Hexagonal BeLa2P2Te from first principles

BeLa2P2Te was modelled from BeLa2P2Se (P-6m2; itself a randomly generated crystal) by replacing Se by Te.

Method
VASP relaxed the cell in PBE, with PBE PAW potentials (Be, P, Te, La), a 450 eV cutoff, Gaussian smearing of 0.02 eV. That geometry also served for the hybrid HSE06@PBE (GPAW). A copy was also relaxed with the machine-learned potential SevenNet-l3i5.

Computing times, on virtual CPUs of a shared server
Method | k-points | One run
PBE (VASP) | 7×7×3 | not given
HSE06@PBE (GPAW) | 4×4×2 | 5.8 min on 2 CPUs
SevenNet-l3i5 | n/a | under 1 s on 1 CPU
One run is the wall time to compute the 6-atom cell from scratch, at fixed geometry with those k-points, plus any analysis of its bands, orbitals and charges, which differs between methods.

Spin-orbit coupling is left out of the properties listed below, though the crystal holds Te. The formation energy's elemental references include orthorhombic P.

Properties
Property | Method and value
Band gap (eV) | PBE gives 1.37, HSE06@PBE gives 2.05
Formation energy (eV/atom) | PBE gives −0.999, SevenNet-l3i5 gives −1.006
Volume per atom (Å³) | PBE gives 32.17, SevenNet-l3i5 gives 32.46
Harmonic-mean electron mass (m_e) | PBE gives 0.790
Harmonic-mean hole mass (m_e) | PBE gives 0.48
Highest TO phonon at Γ (cm⁻¹) | PBE gives 890, SevenNet-l3i5 gives 726

In PBE the gap is indirect; the valence edge is mainly Te p and P p; the conduction edge is mainly La d. r2SCAN in the program GPAW has no result, as it didn't converge within the allowed steps. G0W0@PBE in the program ABINIT has no result, as it failed a test of convergence.

Stability
At 0 K, PBE finds almost no stiffness against one strain.

Structure
Hexagonal, P-6m2 (No. 187), with a = 4.594 Å, c = 10.560 Å
Be 1f (2/3, 1/3, 1/2)
P 2i (2/3, 1/3, 0.3120)
Te 1a (0, 0, 0)
La 2h (1/3, 2/3, 0.2064)

La has 3 P at 2.88 and 3 Te at 3.43 Å.